Relaxed point defects in NbTeS3Rb3 (F-43m)

Each is one defect in a periodic cell, named by the atoms that it adds and removes. Nearby atoms may have rearranged, and its site needn't be the most stable one. Unless it was free, the lattice is the bulk crystal's, which may come from another functional.

One Nb vacancy (Nb7Rb24S24Te8, net moment 1 μB), relaxed in r2SCAN+rVV10:
63
Lattice="8.1994 0 8.1994 0 -8.1994 -8.1994 16.3988 16.3988 0" pbc="T T T"
Nb 8.226 -0.012 -8.115
Te 6.459 -1.311 -6.681
Te 9.876 1.323 -6.565
Te 14.672 6.769 -6.565
S 13.706 3.133 -5.385
S 10.624 5.289 -5.24
Nb 3.962 -4.263 -4.397
Rb 16.849 8.182 -4.071
Rb 4.257 -0.088 -3.968
Nb 12.27 4.252 -4.004
Rb 8.573 -0.815 -3.876
Rb 8.282 3.324 -3.771
Rb 16.407 4.305 -3.592
Rb 16.37 12.15 -3.353
S 2.864 -5.837 -3.134
S 5.437 -3.09 -3.131
S 13.459 5.82 -2.84
S 11.305 2.753 -2.557
Te 6.762 -6.344 -1.762
S 6.907 1.025 -1.675
Te 15.146 1.587 -1.544
Te 1.878 -1.794 -1.432
S 15.495 9.696 -1.399
Te 9.623 6.47 -1.287
S 17.523 6.546 -1.236
S 9.567 -1.436 -0.891
Rb 12.492 8.602 -0.786
Rb 20.358 8.179 -0.698
Rb 12.077 -3.277 -0.177
Rb 4.006 0.707 -0.125
Rb 7.494 3.874 -0.133
Rb 4.352 -3.937 -0.036
Nb 7.986 -0.081 0.019
Nb 16.405 8.132 -0.019
Rb 11.983 0.816 0.113
Rb 20.305 4.345 0.095
Rb 12.403 4.665 0.087
Rb 8.239 -4.127 0.688
Rb 16.206 4.244 0.774
Rb 16.591 12.115 0.757
S 6.48 -1.335 1.188
S 14.721 7.145 1.186
S 9.021 1.395 1.425
S 17.884 9.166 1.378
S 5.135 2.873 2.134
S 13.554 2.778 2.628
S 10.618 -2.863 2.836
S 22.024 11.257 2.831
S 19.127 13.688 2.87
S 10.989 5.461 3.005
Rb 4.625 -0.021 3.636
Rb 20.324 8.377 3.565
Rb 8.261 3.661 3.787
Rb 16.414 7.623 3.941
Rb 12.663 8.315 3.856
Rb 8.261 -0.563 4.009
Nb 12.422 4.091 4.13
Nb 20.574 12.445 4.151
S 13.932 5.375 5.288
S 19.362 10.999 5.433
S 21.788 13.835 5.518
S 11.205 2.784 5.567
Te 8.177 -0.015 8.094
